Relaxed point defects in GeCd2Te4 (I-4)

Each is one defect in a periodic cell, named by the atoms that it adds and removes. Nearby atoms may have rearranged, and its site needn't be the most stable one. Unless it was free, the lattice is the bulk crystal's, which may come from another functional.

One Ge vacancy (Cd18Ge8Te36), relaxed in r2SCAN+rVV10:
62
Lattice="0 0 -12.1339 9.2299 -9.2299 -6.067 -18.4597 0 12.1339" pbc="T T T"
Te 7.347 -7.882 -13.842
Ge 6.154 -6.23 -12.186
Cd 3.003 -9.22 -12.115
Ge -0.015 -6.041 -12.101
Te -1.972 -0.924 -10.785
Te 4.497 -7.372 -10.515
Te -1.615 -7.332 -10.501
Te 1.574 -4.76 -10.475
Cd -0.049 -2.671 -9.445
Te -1.776 -4.393 -7.863
Te -4.484 -1.461 -7.762
Te -4.068 -7.555 -7.701
Te 1.795 -7.598 -7.723
Te 4.33 -4.693 -7.683
Te 7.696 -8.332 -6.874
Cd -0.01 -5.949 -6.219
Cd -5.994 -6.172 -6.111
Ge -3.106 -2.966 -6.135
Cd 0.001 -0.003 -6.107
Ge -2.889 -9.199 -6.043
Ge -9.213 -3.194 -6.034
Cd 5.966 -6.253 -5.944
Te -7.255 -8.312 -4.719
Te -1.292 -7.835 -4.495
Te -4.632 -4.29 -4.484
Te 1.376 -4.118 -4.492
Te -10.801 -4.476 -4.408
Te -7.612 -1.903 -4.433
Te -1.577 -1.694 -4.442
Te 4.349 -7.961 -4.316
Cd -9.179 -6.566 -3.379
Cd -9.229 -0.003 -3.1
Cd -2.933 -6.042 -3.042
Cd 2.871 -5.965 -2.998
Cd -3.267 -0.002 -2.898
Te -7.454 -4.843 -1.795
Te -4.745 -7.775 -1.695
Te -11.023 -1.637 -1.656
Te 1.176 -7.689 -1.567
Te -13.558 -4.542 -1.616
Te -1.174 -4.347 -1.587
Te -5.16 -1.681 -1.633
Te -16.924 -0.904 -0.808
Cd -9.218 -3.286 -0.152
Ge -6.124 -6.27 -0.068
Cd -3.235 -3.063 -0.043
Ge -6.34 -0.036 0.025
Cd -15.194 -2.983 0.123
Te -7.651 -7.542 1.626
Te -10.604 -5.117 1.575
Te -4.598 -4.946 1.584
Te -7.937 -1.4 1.573
Te -13.577 -1.273 1.751
Cd -6.296 -3.194 3.024
Cd -12.099 -3.271 3.069
Te -16.576 -1.354 4.359
Te -8.055 -4.889 4.48
Te -10.405 -1.547 4.501
Ge -15.382 -3.006 6.015
Cd -12.231 -0.015 6.085
Te -13.724 -1.864 7.686
Cd -15.192 -0.005 9.236
